Relaxed point defects in SrGd2O4 (Pnma)

Each is one defect in a periodic cell, named by the atoms that it adds and removes. Nearby atoms may have rearranged, and its site needn't be the most stable one. Unless it was free, the lattice is the bulk crystal's, which may come from another functional.

One interstitial Se atom (Gd24O48SeSr12), relaxed in r2SCAN with the lattice free:
85
Lattice="10.3418 0 -0.0427 10.3417 10.4663 -0.0428 20.6329 0.0001 11.9934" pbc="T T T"
O 14.211 6.076 0.25
O 14.198 9.591 0.24
O 3.869 2.64 0.292
O 11.143 2.688 0.811
O 11.143 6.028 0.811
O 11.166 9.591 0.83
O 18.523 9.591 0.94
Gd 20.045 7.726 1.234
Gd 9.703 0.99 1.277
Gd 9.516 4.358 1.255
Gd 16.319 6.113 1.326
Gd 16.154 9.591 1.324
Gd 5.977 2.603 1.369
Sr 12.987 0.891 1.777
Sr 12.911 4.358 1.753
Sr 12.987 7.825 1.777
O 18.538 6.088 2.048
O 8.197 2.628 2.091
O 15.594 0.88 2.617
O 15.594 7.836 2.617
O 15.81 4.358 2.652
Se 18.694 9.591 2.771
O 10.908 0.944 3.214
O 21.249 7.772 3.171
O 10.51 4.358 3.322
O 13.33 2.656 3.867
O 13.33 6.06 3.867
O 23.659 9.591 3.851
Sr 18.137 4.358 4.087
Gd 21.426 9.591 4.478
Sr 17.854 1.05 4.59
Gd 11.147 2.629 4.623
Gd 21.489 6.087 4.581
Sr 17.854 7.666 4.59
Gd 14.571 0.865 4.705
Gd 14.694 4.358 4.658
Gd 24.912 7.851 4.662
O 16.182 2.635 5.145
O 16.182 6.081 5.145
O 26.485 9.591 5.131
O 19.337 9.591 5.606
O 19.377 2.643 5.662
O 19.377 6.073 5.662
O 21.952 7.86 6.148
O 11.611 0.856 6.191
O 21.959 4.358 6.194
O 24.988 4.358 6.947
O 14.638 0.883 7.011
O 24.98 7.833 6.969
Gd 19.888 0.867 7.298
Gd 19.826 4.358 7.268
Gd 30.23 7.849 7.256
Gd 16.208 2.638 7.424
Gd 26.55 6.078 7.381
Gd 26.577 9.591 7.405
Sr 23.162 2.63 7.723
Sr 23.162 6.086 7.723
Sr 23.139 9.591 7.699
O 28.011 7.816 7.939
O 17.669 0.9 7.981
O 28 4.358 8.106
O 30.911 6.099 8.429
O 30.929 9.591 8.438
O 20.569 2.617 8.472
O 36.09 9.591 9.448
O 25.69 2.623 9.45
O 25.69 6.093 9.45
O 22.815 0.868 9.834
O 22.846 4.358 9.814
O 33.157 7.848 9.792
Sr 28.321 2.624 10.211
Sr 28.321 6.092 10.211
Sr 28.327 9.591 10.446
Gd 31.782 6.088 10.522
Gd 21.44 2.628 10.565
Gd 35.322 7.829 10.617
Gd 31.783 9.591 10.564
Gd 24.98 0.887 10.659
Gd 24.994 4.358 10.702
O 30.167 4.358 10.933
O 30.22 7.791 10.944
O 19.879 0.925 10.987
O 27.011 0.93 11.738
O 37.353 7.786 11.695
O 27.12 4.358 11.765
